Relaxed structures: In0.5Ga0.5As/In0.1875Al0.8125As0.625Sb0.375 on InP(001)

Each layer is strained to the substrate's lattice, and an alloy is one quasirandom cell.

A superlattice of the two layers (Al19As41Ga12In17Sb7), relaxed in r2SCAN:
96
Lattice="8.3226 0 0 0 8.3226 0 0 0 35.408" pbc="T T T"
Ga 4.183 4.195 0.588
Ga 4.189 8.296 0.575
Ga 8.298 4.265 0.651
In 8.299 8.234 0.673
As 2.096 4.191 1.94
As 6.222 4.264 2.028
As 2.216 8.317 2.039
As 6.108 8.225 2.13
In 2.127 2.127 3.556
In 6.203 2.116 3.566
In 2.139 6.216 3.589
Ga 6.177 6.206 3.553
As 8.205 6.243 4.953
As 0.006 2.075 5.081
As 4.276 6.14 5.117
As 4.163 2.194 5.209
Ga 4.203 4.197 6.628
In 8.283 4.2 6.6
In 4.198 8.298 6.625
In 8.274 8.279 6.607
As 2.182 4.266 8.034
As 2.073 8.214 8.141
As 6.14 4.162 8.153
As 6.239 0.007 8.261
Ga 2.119 6.207 9.543
In 2.116 2.109 9.555
Ga 6.2 2.114 9.582
Ga 6.207 6.215 9.562
As 0.003 6.141 10.863
As 8.218 2.18 10.969
As 4.162 6.245 10.986
As 4.261 2.067 11.099
Ga 4.189 4.193 12.395
Ga 8.286 4.196 12.361
Ga 4.2 8.279 12.448
In 8.291 8.288 12.39
As 2.066 4.159 13.681
As 2.165 0.002 13.831
As 6.249 4.264 13.793
As 6.166 8.209 13.944
In 2.093 2.136 15.347
In 6.229 2.127 15.336
In 2.068 6.187 15.333
Ga 6.237 6.18 15.348
As 4.251 6.11 16.8
As 8.216 6.138 16.837
As 4.168 2.176 16.935
As 8.313 2.177 16.918
Al 4.184 4.189 18.32
Al 8.288 4.173 18.347
In 4.19 8.258 18.306
In 8.284 8.301 18.354
As 2.1 4.198 19.68
As 6.207 4.175 19.77
As 2.097 8.286 19.867
As 6.214 8.299 19.965
Al 2.172 2.119 21.076
Al 6.12 2.119 21.192
Al 2.095 6.197 21.176
Al 6.216 6.191 21.26
As 0.035 6.132 22.543
As 4.097 2.093 22.626
Sb 0.03 2.168 22.594
As 4.114 6.226 22.627
Al 4.058 4.167 24.019
Al 4.06 8.315 24.018
Al 0.122 4.284 24.135
In 0.091 8.201 24.148
Sb 6.217 4.206 25.549
As 2.129 4.204 25.566
As 2.224 8.287 25.672
Sb 6.114 8.282 25.679
Al 2.114 2.113 26.945
Al 6.245 2.126 27.138
Al 2.205 6.209 27.065
Al 6.104 6.192 27.266
Sb 0.07 2.173 28.628
Sb 4.121 2.18 28.647
Sb 0.044 6.168 28.63
As 4.097 6.13 28.652
Al 4.13 4.269 30.24
In 4.13 8.225 30.224
In 0.03 0.009 30.348
Al 0.033 4.174 30.343
As 6.197 4.203 31.643
As 2.131 4.196 31.716
As 6.198 8.299 31.84
As 2.126 8.305 31.911
Al 2.222 2.131 33.129
Al 6.103 2.132 33.054
Al 2.101 6.204 33.2
Al 6.225 6.202 33.155
Sb 8.296 2.181 34.504
As 8.312 6.148 34.501
As 4.194 2.105 34.613
As 4.176 6.227 34.57
